Relaxed structures: amorphous La51Al49 oxynitride with 13% N

A learned potential made each cell by melting and quenching, and DFT then relaxed it at 0 K.

A cell of the glass, with its volume free (Al21La21N8O51), relaxed in r2SCAN+rVV10:
101
Lattice="11.3782 0 0 0 11.3782 0 0 0 11.3782" pbc="T T T"
Al 3.68 6.585 0.168
O 7.7 6.877 0.178
O 3.829 8.348 0.186
La 6.155 8.568 0.217
O 4.161 0.233 0.293
La 2.15 1.711 0.396
Al 6.772 5.418 0.442
La 0.38 4.76 0.454
O 6.681 10.87 0.586
O 4.055 3.311 0.73
Al 8.392 11.373 0.708
O 5.211 6.068 0.921
O 2.405 6.059 1.242
O 7.542 4.179 1.39
O 8.193 1.493 1.534
La 9.444 7.885 1.528
O 9.388 10.343 1.669
La 5.443 1.895 1.822
O 10.844 6.201 1.825
O 1.097 3.215 1.923
O 1.624 9.175 1.852
La 3.84 9.919 2.322
Al 8.332 2.964 2.381
O 2.522 0.506 2.606
O 6.047 8.582 2.587
La 0.21 10.746 2.699
La 4.066 4.983 2.829
O 9.837 3.4 3.082
La 1.192 7.19 3.225
O 10.738 8.659 3.408
Al 0.196 3.279 3.454
O 3.866 2.808 3.627
O 7.155 2.61 3.659
O 5.295 0.095 3.805
O 8.31 7.121 3.818
Al 2.572 1.604 3.988
O 0.6 4.898 4.055
Al 6.879 8.144 4.078
La 7.688 0.222 4.15
O 6.027 4.963 4.361
N 0.821 1.886 4.48
N 3.204 6.393 4.486
La 8.57 4.98 4.553
N 3.325 9.46 4.724
O 7.726 9.464 4.884
Al 4.016 7.88 5.215
Al 4.294 10.925 5.218
O 5.775 7.487 5.379
O 0.138 10.402 5.359
O 3.364 1.035 5.512
O 9.571 0.968 5.487
La 5.517 2.824 5.472
La 9.798 8.643 5.556
Al 11.319 0.785 5.664
Al 0.343 5.384 5.678
Al 5.92 5.75 5.943
O 0.476 7.209 5.871
Al 3.073 5.776 6.211
N 6.887 1.097 6.285
N 10.165 4.936 6.394
O 4.505 4.866 6.676
O 1.679 4.878 6.788
N 7.394 5.2 6.864
O 3.452 7.402 6.941
O 4.873 10.571 6.869
Al 8.587 1.159 6.974
La 1.609 9.344 6.969
O 0.686 0.933 7.282
La 2.341 2.48 7.269
Al 8.92 4.244 7.536
Al 5.722 0.651 7.597
O 8.938 11.01 7.848
O 4.679 2.053 7.873
O 9.69 7.786 7.964
N 8.963 2.505 8.13
La 11.277 6.135 8.417
Al 4.953 9.672 8.403
La 7.55 6.68 8.829
Al 3.514 7.504 8.777
O 3.262 9.451 8.834
O 1.678 7.513 8.867
O 5.389 8.018 8.866
O 11.359 9.897 8.923
O 9.268 5.11 9.136
N 6.094 10.956 9.13
Al 7.95 10.72 9.236
La 10.922 0.909 9.358
Al 10.024 8.816 9.375
O 2.293 2.678 9.546
La 4.595 3.668 9.785
O 3.681 6.06 9.866
O 8.329 9.132 9.903
O 6.634 4.815 10.171
O 8.752 0.421 10.423
La 8.408 3.028 10.368
Al 5.647 0.345 10.73
O 10.767 7.862 10.681
O 6.116 2.021 10.758
O 10.745 2.911 10.834
La 1.492 9.184 10.76
O 0.715 11.332 11.371

A cell of the glass, with its volume free (Al20La21N7O51), relaxed in r2SCAN+rVV10:
99
Lattice="11.312 0 0 0 11.312 0 0 0 11.312" pbc="T T T"
Al 8.01 4.482 0.1
O 0.658 2.909 0.324
La 2.366 4.737 0.379
O 4.055 10.419 0.382
O 9.079 3.144 0.482
Al 1.283 1.292 0.609
O 3.848 2.782 0.579
Al 4.631 6.969 0.634
O 3.134 7.821 0.886
N 8.526 10.769 0.901
O 0.134 11.298 0.989
N 6.209 7.682 1.201
Al 7.734 6.753 1.313
O 0.381 8.655 1.326
Al 5.799 4.359 1.418
O 4.476 5.481 1.617
O 0.904 5.753 1.717
O 7.472 5.011 1.858
O 2.157 1.364 2.128
Al 4.334 10.547 2.078
La 7.074 0.929 2.179
Al 3.767 2.337 2.308
O 8.762 7.52 2.55
O 6.053 10.157 2.625
O 4.628 0.859 2.748
O 5.57 3.186 2.697
La 10.329 10.108 2.793
La 1.965 7.958 2.857
O 2.877 3.681 3.083
La 9.209 3.44 3.206
O 3.326 9.815 3.275
O 8.906 1.094 3.598
Al 1.378 1.424 3.726
La 6.686 8.256 3.943
O 0.083 2.671 3.961
Al 9.718 7.086 4.002
O 11.13 8.095 4.028
La 1.066 4.799 4.126
O 0.437 0.003 4.153
O 10.041 5.36 4.21
La 4.553 4.739 4.393
O 2.774 6.507 4.522
O 2.644 1.294 4.955
La 4.474 11.083 5.004
O 5.317 6.992 5.326
O 8.518 7.305 5.294
O 8.237 3.434 5.36
La 10.065 1.137 5.756
Al 3.614 7.315 5.831
O 2.628 4.297 5.889
O 3.483 9.029 5.936
O 6.549 9.762 5.919
O 6.361 1.2 5.969
O 10.494 10.245 6.182
La 1.499 10.338 6.241
Al 6.871 2.854 6.333
O 5.349 3.747 6.327
La 9.109 5.485 6.712
O 0.253 4.998 6.943
Al 6.97 11.166 6.908
La 3.04 2.363 7.101
O 3.484 0.116 7.228
Al 2.054 5.297 7.258
O 8.556 0.296 7.477
N 3.341 6.574 7.514
N 0.572 1.894 7.563
La 5.731 8.371 7.703
O 7.44 3.22 7.976
Al 0.356 3.635 8.201
O 7.06 6.217 8.174
La 9.798 9.422 8.164
O 9.671 7.044 8.479
O 0.792 10.362 8.485
O 6.223 10.819 8.471
La 5.417 4.667 8.632
O 2.036 4.185 8.663
Al 0.504 0.74 9.017
O 4.634 2.39 9.156
Al 3.166 7.217 9.239
O 3.934 8.835 9.243
O 7.515 8.577 9.338
La 7.876 1.524 9.435
O 10.443 3.913 9.415
Al 8.155 6.935 9.381
La 4.146 11.286 9.439
N 10.228 1.041 10.011
O 1.552 7.209 9.966
O 1.846 0.726 10.308
O 4.268 6.229 10.281
O 10.435 9.359 10.425
Al 10.468 2.767 10.742
Al 5.195 2.468 10.831
La 1.781 9.486 10.945
N 6.337 3.881 10.992
N 8.515 6.203 11.027
O 6.106 0.976 11.083
La 10.862 7.032 11.184
Al 10.047 10.934 11.208
La 6.669 9.659 11.283

A cell of the glass, with its volume free (Al20La22N8O51), relaxed in r2SCAN+rVV10:
101
Lattice="11.3193 0 0 0 11.3193 0 0 0 11.3193" pbc="T T T"
La 1.068 5.734 0.123
O 4.689 2.73 0.647
La 7.363 5.778 0.551
Al 3.758 1.179 0.721
O 2.083 1.579 1.048
O 4.043 7.712 0.976
Al 9.61 2.944 1.085
La 2.252 9.31 1.115
O 7.971 3.516 1.163
O 9.596 6.727 1.296
La 6.157 9.653 1.272
O 0.142 10.403 1.292
O 6.709 0.702 1.545
O 10.831 4.087 1.604
O 3.998 10.986 1.596
O 2.659 4.538 1.768
O 5.33 5.183 1.777
O 8.79 9.982 1.841
O 10.108 1.462 1.884
Al 4.289 3.806 1.974
Al 4.843 6.795 2.283
Al 10.164 11.052 2.281
Al 10.368 5.58 2.389
N 6.426 7.627 2.656
O 0.664 6.197 2.813
La 1.189 2.581 3.055
O 3.994 2.566 3.22
Al 2.265 5.566 3.16
La 8.929 8.052 3.44
O 2.436 9.159 3.44
O 3.556 6.68 3.537
La 7.561 0.699 3.596
O 9.427 5.564 3.844
O 6.242 10.079 3.867
La 3.906 11.186 3.999
O 10.012 11.128 4.067
Al 6.165 8.333 4.368
O 1.887 0.899 4.49
O 2.156 4.428 4.47
O 5.567 4.416 4.633
Al 4.867 2.834 4.731
Al 3.131 8.127 4.784
O 5.658 1.259 4.893
O 10.492 8.204 5.04
O 11.266 3.025 5.087
La 0.726 9.951 5.209
La 0.061 5.618 5.417
N 7.556 7.634 5.422
La 7.672 4.959 5.458
O 7.864 2.531 5.647
N 4.815 7.91 5.593
O 1.951 7.129 5.699
O 3.098 9.753 5.801
La 3.864 5.43 6.051
La 9.828 1.571 6.218
O 4.06 2.852 6.32
La 1.828 2.28 6.479
Al 6.228 7.405 6.763
O 0.547 0.362 7.033
O 9.72 6.028 7.018
La 9.111 8.576 7.04
Al 4.354 9.242 7.089
O 8.49 10.983 7.147
La 6.226 1.265 7.241
O 1.602 4.7 7.271
N 6.018 5.66 7.313
O 0.26 9.083 7.48
O 4.414 11.004 7.763
N 6.128 8.763 7.937
O 10.61 3.063 7.976
O 3.354 8.211 8.198
La 1.329 7.211 8.297
Al 0.49 10.549 8.404
Al 0.619 4.064 8.616
O 8.319 1.761 8.689
O 5.867 3 8.784
Al 6.579 4.691 8.761
Al 9.577 5.91 8.813
Al 8.777 0.046 8.873
Al 9.298 3.156 9.172
O 9.374 7.628 9.202
N 8.31 4.672 9.332
O 1.625 2.8 9.352
Al 3.718 10.893 9.385
N 11.207 5.421 9.524
O 1.932 10.738 9.485
N 10.372 10.812 9.54
Al 6.448 9.438 9.554
La 3.803 3.542 9.813
O 2.817 5.695 9.864
La 4.583 7.252 9.937
O 7.371 10.908 9.881
O 4.068 1.038 10.294
O 5.715 5.199 10.25
O 4.78 9.754 10.281
O 9.853 2.513 10.725
La 0.468 1.099 10.787
O 6.931 8.217 10.826
O 0.898 7.983 10.948
La 6.884 1.935 11.007
La 9.942 8.859 11.067

A cell of the glass, with its volume free (Al21La21N8O51), relaxed in r2SCAN+rVV10:
101
Lattice="11.3006 0 0 0 11.3006 0 0 0 11.3006" pbc="T T T"
La 9.823 1.547 0.166
O 0.372 3.033 0.178
O 3.41 3.002 0.342
La 11.011 5.32 0.41
La 4.474 0.961 0.535
O 8.83 3.826 0.845
La 4.352 5.262 0.899
La 1.743 9.776 0.974
O 6.678 0.339 1.103
O 8.774 7.559 1.193
O 4.283 9.688 1.21
O 2.054 5.457 1.327
Al 10.463 8.05 1.485
La 8.044 9.843 1.617
O 2.36 0.552 1.827
La 1.785 2.943 2.106
N 10.733 9.766 2.054
O 0.034 6.839 2.42
O 2.61 8.221 2.4
N 8.626 1.689 2.641
O 5.376 1.998 2.615
Al 8.706 3.554 2.568
Al 1.818 6.689 2.566
O 4.966 6.827 2.589
Al 6.865 1.128 2.708
Al 4.405 8.562 2.697
O 6.274 9.021 3.01
O 10.307 4.136 3.137
O 3.56 3.979 3.26
O 7.532 4.488 3.46
O 0.409 1.758 3.624
La 7.167 6.803 3.652
Al 10.516 9.468 3.843
Al 4.444 2.632 3.924
O 9.347 8.137 4.122
O 1.941 6.164 4.203
Al 8.903 0.845 4.263
La 1.699 0.069 4.37
N 7.115 0.091 4.402
Al 10.752 2.977 4.387
O 4.212 9.419 4.389
Al 6.014 9.803 4.6
O 3.449 1.415 4.737
La 10.983 6.251 4.746
O 0.637 9.058 4.848
O 9.917 10.833 4.753
O 9.385 2.272 5.303
O 5.146 3.296 5.369
O 0.435 3.992 5.416
La 3.603 5.318 5.417
O 5.967 5.923 5.538
O 6.735 8.447 5.699
La 7.317 3.984 5.862
O 9.035 5.85 6.123
Al 3.94 9.312 6.218
Al 6.933 0.152 6.309
O 5.335 10.599 6.375
O 0.894 1.308 6.501
La 9.05 8.714 6.492
Al 1.015 8.933 6.595
Al 1.062 3.053 6.725
Al 5.787 7.228 6.73
N 4.012 7.595 6.849
La 4.296 1.767 6.982
N 6.996 1.725 7.122
N 2.478 10.111 7.053
O 2.683 3.546 7.151
N 0.578 7.28 7.219
O 11.163 10.113 7.369
O 8.089 10.606 7.402
La 9.642 1.481 7.68
Al 1.09 0.166 7.844
O 11.219 3.312 8.032
O 5.958 3.918 8.05
La 10.46 5.625 8.086
O 6.281 6.651 8.351
Al 6.7 2.49 8.746
O 9.116 8.003 8.717
O 2.601 0.796 8.792
Al 3.091 10.382 8.88
La 2.569 7.051 8.986
Al 5.505 5.215 9.092
O 11.201 0.576 9.234
O 3.82 5.054 9.518
O 5.49 1.512 9.594
La 10.694 9.457 9.642
La 6.966 10.943 9.556
N 8.303 2.454 9.676
La 2.063 3.333 9.685
O 0.976 5.416 9.709
O 4.593 10.113 9.735
O 1.939 9.449 9.841
O 9.2 5.338 10.052
La 7.692 7.151 10.292
Al 8.106 4.047 10.578
O 6.516 4.916 10.589
O 4.345 7.316 10.825
O 8.977 10.708 10.765
Al 4.894 8.929 11.05
O 6.652 9.086 11.037
O 0.019 7.857 11.253

A cell of the glass, with its volume free (Al20La21N7O51), relaxed in r2SCAN+rVV10:
99
Lattice="11.2578 0 0 0 11.2578 0 0 0 11.2578" pbc="T T T"
O 5.325 0.819 0.138
O 2.452 2.318 0.083
O 3.197 9.886 0.116
La 4.73 3.509 0.407
La 8.873 3.567 0.434
O 0.103 3.715 0.512
O 5.314 5.82 0.47
O 9.827 6.392 0.526
Al 9.174 8.153 0.462
O 2.287 6.175 0.663
N 9.827 9.781 0.93
Al 8.673 11.187 0.936
Al 6.519 9.057 1.223
Al 1.53 3.051 1.376
N 7.709 7.699 1.52
O 9.396 1.473 1.55
O 4.944 8.325 1.61
O 1.212 9.396 1.717
N 7.096 10.73 1.846
Al 5.692 0.67 1.856
O 5.865 2.388 2.317
O 2.736 4.011 2.323
O 8 4.488 2.357
Al 2.222 5.75 2.356
Al 10.883 9.621 2.401
O 0.939 2.085 2.71
La 5.958 6.5 2.84
La 3.375 9.496 2.78
O 4.311 0.304 2.89
Al 10.599 1.41 2.86
La 9.499 6.205 2.959
O 0.644 5.703 3.146
O 3.319 6.712 3.364
O 10.388 8.358 3.527
O 10.643 11.028 3.462
La 7.647 2.716 3.938
O 5.705 8.883 3.923
La 7.991 9.494 3.928
La 3.886 2.32 4.012
O 9.953 2.384 4.187
O 7.822 7.117 4.339
O 4.78 4.655 4.502
La 0.59 3.866 4.698
O 7.881 0.406 5.039
Al 3.649 5.977 4.964
O 3.207 9.168 5.21
O 5.735 2.536 5.45
Al 4.91 8.586 5.44
La 0.373 7.427 5.457
O 2.396 2.799 5.729
O 7.615 4.47 5.694
O 10.343 5.536 5.661
O 2.148 5.563 5.77
La 10.13 0.313 5.855
Al 5.869 4.281 5.929
N 4.881 6.879 5.962
O 3.566 0.537 6.289
O 9.481 8.826 6.426
O 1.157 10.917 6.519
La 6.079 0.569 6.643
O 0.048 2.191 6.637
La 7.843 7.073 6.576
O 6 9.358 6.603
Al 2.81 10.212 6.581
Al 1.795 1.375 6.662
La 9.501 4.013 7.411
O 0.729 7.982 7.605
N 5.388 4.709 7.66
Al 4.751 6.436 7.709
La 2.753 4.071 7.854
O 9.326 0.238 8.084
O 7.227 2.282 8.119
N 3.394 9.366 8.135
O 2.157 1.817 8.33
Al 5.27 9.312 8.261
O 8.571 5.732 8.416
Al 2.199 8.046 8.5
O 3.154 6.501 8.627
O 5.713 7.571 8.706
La 10.382 9.43 8.703
Al 6.073 3.46 8.843
O 0.631 4.333 8.845
N 5.685 11.009 8.808
Al 8.4 1.331 9.066
O 4.519 2.865 9.448
O 9.464 2.653 9.559
La 3.526 0.463 9.778
La 0.436 2.011 9.839
O 9 8.147 9.944
O 1.404 8.205 10.151
O 0.801 10.924 10.155
La 7.25 6.481 10.266
O 6.897 3.972 10.363
La 0.454 5.914 10.529
Al 6.377 10.955 10.451
O 8.007 0.466 10.577
O 6.256 9.215 10.763
La 3.955 7.625 10.931
Al 1.451 9.683 11.223

A cell of the glass, with its volume free (Al21La21N8O51), relaxed in r2SCAN+rVV10:
101
Lattice="11.416 0 0 0 11.416 0 0 0 11.416" pbc="T T T"
O 0.478 3.199 0.138
O 7.702 10.331 0.105
La 6.519 8.035 0.241
O 4.981 4.07 0.334
Al 9.926 7.003 0.267
Al 6.81 0.511 0.361
La 2.814 2.553 0.431
O 10.505 10.752 0.523
N 8.042 1.813 0.668
La 7.99 4.307 0.947
Al 9.06 10.049 1.212
O 6.603 6.064 1.415
O 9.269 8.292 1.407
O 5.428 0.689 1.462
O 9.855 5.62 1.483
O 2.304 0.581 1.605
Al 5.034 5.338 1.604
O 3.593 6.301 1.686
O 1.751 9.02 1.939
La 3.993 10.229 1.94
O 10.491 1.702 2.143
O 6.163 9.15 2.159
Al 8.737 1.479 2.422
N 2.388 3.741 2.434
La 0.004 3.885 2.412
La 0.467 11.128 2.447
O 1.008 6.205 2.691
O 8.697 11.043 2.692
Al 2.702 5.524 3.076
Al 1.377 7.861 3.155
La 5.639 2.268 3.305
O 5.205 4.749 3.261
N 7.951 2.815 3.427
La 9.589 6.835 3.625
Al 2.362 3.138 4.137
O 2.818 7.281 4.06
La 6.962 9.849 4.073
O 4.391 9.721 4.236
O 0.125 8.21 4.353
Al 5.942 5.662 4.58
N 0.654 2.7 4.733
O 7.717 5.84 4.68
O 5.991 0.49 4.822
O 3.641 2.103 4.774
O 2.712 4.793 4.842
O 1.12 11.084 4.813
O 5.589 7.363 4.932
Al 4.047 8.17 4.952
O 10.725 5.216 5.147
O 8.772 8.498 5.069
Al 0.652 1.14 5.648
La 8.271 3.761 5.694
La 3.474 11.246 5.72
O 5.63 4.52 5.933
La 1.283 6.532 5.935
Al 0.037 3.842 6.043
La 10.596 9.58 6.128
O 3.118 8.682 6.355
Al 6.483 0.519 6.519
O 10.67 0.504 6.558
O 7.411 10.434 6.754
O 1.929 1.492 6.899
La 3.485 3.385 6.908
La 7.471 7.545 6.858
O 7.247 2.025 6.977
O 10.192 3.14 7.063
O 1.28 4.46 7.213
O 4.95 0.373 7.417
N 0.569 8.138 7.538
Al 5.853 5.115 7.624
O 5.191 6.742 7.55
N 7.627 5.286 7.848
Al 2.157 8.916 7.824
Al 10.217 1.583 7.854
O 9.375 8.592 8.226
O 2.129 10.637 8.159
Al 1.693 0.891 8.544
O 10.303 5.923 8.46
N 4.962 3.968 8.72
Al 10.803 7.592 8.858
O 8.994 1.024 8.967
O 0.171 1.633 8.991
Al 4.807 7.621 8.981
La 8.002 10.312 9.048
O 3.19 8.298 9.087
O 6.088 8.844 9.12
La 7.051 2.617 9.204
Al 8.778 5.463 9.229
La 4.282 10.8 9.546
La 0.436 4.527 9.571
O 2.884 1.327 9.731
O 6.235 0.57 10.085
O 9.005 3.912 10.123
Al 4.371 4.847 10.207
O 2.6 4.933 10.354
O 4.863 6.547 10.381
O 8.504 6.588 10.626
N 0.006 7.209 10.611
La 10.266 1.504 11.087
La 2.368 7.416 11.32
O 4.221 9.233 11.382
